Relaxed point defects in N2Be5C (P63mc)

Each is one defect in a periodic cell, named by the atoms that it adds and removes. Nearby atoms may have rearranged, and its site needn't be the most stable one. Unless it was free, the lattice is the bulk crystal's, which may come from another functional.

One interstitial H atom (Be90C18HN36, charge +1), loosely relaxed in r2SCAN:
145
Lattice="8.7858 0 0 4.3929 7.6088 0 0 0 14.718" pbc="T T T"
H 7.823 0.584 0.104
Be 2.935 0.007 1.538
Be 1.468 2.536 1.535
Be 4.399 2.533 1.54
Be 7.326 2.553 1.543
Be 2.931 5.07 1.535
Be 5.854 5.062 1.538
Be 8.79 5.071 1.536
Be 10.239 7.595 1.542
Be 4.446 7.571 1.631
N 2.927 1.682 2.414
N 5.858 1.682 2.412
N 8.789 1.678 2.417
N 4.392 4.219 2.414
N 7.317 4.219 2.411
N 10.246 4.221 2.415
N 5.845 6.761 2.409
N 8.784 6.759 2.41
N 11.721 6.753 2.416
Be 4.399 0.848 3.057
Be 7.322 0.848 3.055
Be 1.481 0.862 3.068
Be 2.934 3.38 3.055
Be 5.859 3.377 3.059
Be 8.795 3.379 3.058
Be 4.39 5.893 3.07
Be 7.325 5.918 3.052
Be 10.258 5.913 3.058
Be 2.933 1.688 4.401
Be 5.86 1.686 4.395
Be 8.786 1.686 4.391
Be 4.394 4.218 4.403
Be 7.322 4.222 4.391
Be 10.251 4.223 4.395
Be 5.855 6.762 4.396
Be 8.787 6.76 4.391
Be 11.716 6.76 4.391
C 1.472 0.847 4.867
C 4.4 0.846 4.863
C 7.328 0.846 4.864
C 2.935 3.382 4.864
C 5.864 3.382 4.864
C 8.792 3.382 4.863
C 4.399 5.916 4.868
C 7.326 5.92 4.857
C 10.256 5.919 4.863
Be 0.001 0 5.621
Be 1.467 2.536 5.621
Be 4.398 2.532 5.622
Be 7.325 2.534 5.62
Be 2.93 5.071 5.621
Be 5.862 5.07 5.62
Be 8.788 5.071 5.618
Be 7.326 7.606 5.62
Be 10.254 7.607 5.62
Be 1.467 0.844 7.089
Be 4.395 0.843 7.092
Be 7.323 0.844 7.091
Be 2.931 3.38 7.09
Be 5.86 3.38 7.091
Be 8.788 3.38 7.09
Be 4.395 5.916 7.088
Be 7.324 5.916 7.093
Be 10.252 5.917 7.09
N 0.006 0.002 7.304
N 2.934 0.001 7.302
N 5.864 0.002 7.302
N 1.47 2.538 7.302
N 4.4 2.538 7.299
N 7.328 2.538 7.302
N 2.935 5.075 7.301
N 5.865 5.076 7.302
N 8.791 5.075 7.303
Be 8.784 0 8.896
Be 1.465 2.538 8.891
Be 4.393 2.534 8.887
Be 7.323 2.544 8.893
Be 5.863 5.074 8.892
Be 8.788 5.07 8.893
Be 11.712 5.07 8.89
Be 7.323 7.601 8.892
Be 10.243 7.601 8.892
N 7.333 0.85 9.809
N 1.466 0.851 9.804
N 4.401 0.851 9.787
N 2.937 3.388 9.786
N 5.866 3.388 9.787
N 8.79 3.386 9.796
N 4.398 5.93 9.804
N 7.32 5.93 9.802
N 10.258 5.927 9.795
Be 2.929 1.685 10.399
Be 5.857 1.69 10.403
Be 8.786 1.694 10.415
Be 4.397 4.229 10.398
Be 7.32 4.231 10.412
Be 10.246 4.229 10.405
Be 5.85 6.767 10.416
Be 8.782 6.762 10.412
Be 11.711 6.761 10.415
Be 1.474 0.857 11.737
Be 4.394 0.854 11.719
Be 7.315 0.854 11.733
Be 2.94 3.379 11.698
Be 5.854 3.384 11.719
Be 8.789 3.389 11.738
Be 4.392 5.91 11.735
Be 7.32 5.923 11.748
Be 10.25 5.918 11.738
C 2.931 1.692 12.21
C 5.852 1.691 12.22
C 4.391 4.22 12.21
C 7.315 4.227 12.225
C 10.25 4.224 12.209
C 8.78 6.765 12.223
C 8.785 1.694 12.256
C 5.844 6.768 12.263
C 11.71 6.758 12.255
Be 8.78 0.002 12.924
Be 1.513 2.561 12.949
Be 2.932 5.019 12.95
Be 2.943 0.018 12.966
Be 5.831 0.015 12.957
Be 4.389 2.539 12.966
Be 7.293 2.553 12.956
Be 5.847 5.051 12.967
Be 8.786 5.073 12.972
Be 8.841 1.834 14.312
Be 11.625 6.647 14.318
Be 5.841 1.699 14.433
Be 7.322 4.24 14.442
Be 5.916 6.731 14.38
Be 8.777 6.761 14.443
Be 2.938 1.699 14.451
Be 4.39 4.215 14.452
Be 10.249 4.229 14.451
N 1.484 2.549 14.643
N 7.323 2.528 14.648
N 2.922 5.041 14.644
N 10.253 7.601 14.648
N 2.912 0.004 14.652
N 8.697 0.042 14.679
N 4.394 2.53 14.654
N 5.839 5.076 14.652
N 8.781 5.07 14.652

One interstitial H atom (Be90C18HN36, charge -1), relaxed in r2SCAN:
145
Lattice="8.7858 0 0 4.3929 7.6088 0 0 0 14.718" pbc="T T T"
H 1.48 0.859 1.149
Be 0.322 0.188 1.437
Be 2.651 0.168 1.445
Be 1.47 2.223 1.448
Be 4.375 2.521 1.565
Be 7.334 2.517 1.562
Be 5.85 5.091 1.563
Be 8.815 5.087 1.582
Be 11.667 5.094 1.586
Be 10.247 7.549 1.587
N 5.849 1.681 2.433
N 4.382 4.219 2.433
N 7.319 4.221 2.431
N 2.968 1.707 2.492
N 8.73 1.701 2.491
N 10.238 4.264 2.483
N 5.845 6.707 2.492
N 8.821 6.724 2.485
N 11.643 6.716 2.491
Be 4.383 0.806 3.043
Be 7.333 0.795 3.04
Be 2.892 3.387 3.044
Be 5.856 3.38 3.048
Be 8.822 3.38 3.041
Be 7.341 5.95 3.04
Be 4.359 5.953 3.038
Be 1.465 0.845 3.118
Be 10.243 5.91 3.11
Be 2.942 1.695 4.383
Be 5.855 1.679 4.362
Be 8.762 1.692 4.381
Be 4.385 4.227 4.361
Be 7.321 4.225 4.36
Be 10.244 4.229 4.397
Be 5.85 6.737 4.38
Be 11.693 6.748 4.394
Be 8.79 6.751 4.397
C 1.465 0.844 4.877
C 4.397 0.841 4.881
C 7.318 0.839 4.88
C 2.929 3.385 4.88
C 5.857 3.38 4.859
C 8.785 3.383 4.878
C 4.386 5.916 4.879
C 7.324 5.915 4.878
C 10.246 5.912 4.933
Be 5.854 0.004 5.623
Be 4.399 2.538 5.609
Be 7.313 2.537 5.608
Be 10.247 2.535 5.611
Be 2.933 5.064 5.624
Be 5.855 5.062 5.608
Be 8.775 5.064 5.624
Be 7.322 7.603 5.611
Be 13.171 7.602 5.61
Be 10.246 5.913 7.031
Be 1.462 0.842 7.066
Be 4.391 0.843 7.06
Be 7.318 0.842 7.063
Be 2.928 3.378 7.061
Be 5.855 3.379 7.078
Be 8.781 3.378 7.066
Be 4.39 5.913 7.063
Be 7.318 5.912 7.066
N 0.004 0.001 7.296
N 2.929 0 7.295
N 5.859 0.005 7.298
N 1.466 2.535 7.295
N 4.397 2.537 7.293
N 7.322 2.536 7.293
N 2.934 5.07 7.299
N 5.859 5.071 7.293
N 8.782 5.069 7.3
Be 4.385 2.529 8.881
Be 7.323 2.528 8.882
Be 10.248 2.535 8.886
Be 5.854 5.074 8.882
Be 8.79 5.072 8.882
Be 11.702 5.073 8.88
Be 7.322 7.604 8.885
Be 10.247 7.593 8.88
Be 13.173 7.603 8.885
N 1.471 0.85 9.792
N 4.397 0.851 9.777
N 7.33 0.853 9.777
N 2.935 3.384 9.776
N 5.863 3.385 9.778
N 8.791 3.383 9.778
N 4.403 5.923 9.777
N 7.325 5.923 9.778
N 10.257 5.922 9.764
Be 2.929 1.689 10.411
Be 5.856 1.685 10.4
Be 8.784 1.689 10.411
Be 4.39 4.225 10.4
Be 7.32 4.225 10.399
Be 10.248 4.227 10.403
Be 5.856 6.76 10.411
Be 8.787 6.759 10.403
Be 11.712 6.76 10.402
Be 1.467 0.846 11.749
Be 4.405 0.847 11.736
Be 7.315 0.848 11.735
Be 2.937 3.391 11.736
Be 5.859 3.382 11.72
Be 8.782 3.391 11.735
Be 4.392 5.91 11.735
Be 7.327 5.909 11.735
Be 10.253 5.919 11.73
C 2.932 1.69 12.22
C 5.854 1.687 12.209
C 8.777 1.691 12.221
C 4.39 4.222 12.21
C 7.317 4.222 12.209
C 10.247 4.23 12.195
C 5.855 6.752 12.221
C 8.788 6.756 12.195
C 11.707 6.757 12.194
Be 10.25 2.567 12.948
Be 7.348 7.591 12.948
Be 4.418 2.549 12.976
Be 7.295 2.548 12.976
Be 5.856 5.042 12.976
Be 8.792 5.075 12.987
Be 11.707 5.078 12.989
Be 10.252 7.597 12.989
Be 13.153 7.593 12.95
Be 2.943 1.698 14.338
Be 8.773 1.701 14.342
Be 5.859 6.745 14.343
Be 5.855 1.68 14.51
Be 4.385 4.229 14.511
Be 7.326 4.227 14.511
Be 10.249 4.227 14.515
Be 8.786 6.762 14.517
Be 11.719 6.764 14.525
N 10.247 2.563 14.599
N 7.344 7.589 14.599
N 13.155 7.593 14.604
N 4.389 2.532 14.665
N 7.314 2.53 14.665
N 5.852 5.065 14.665
N 8.785 5.07 14.68
N 11.704 5.071 14.684
N 10.248 7.595 14.684
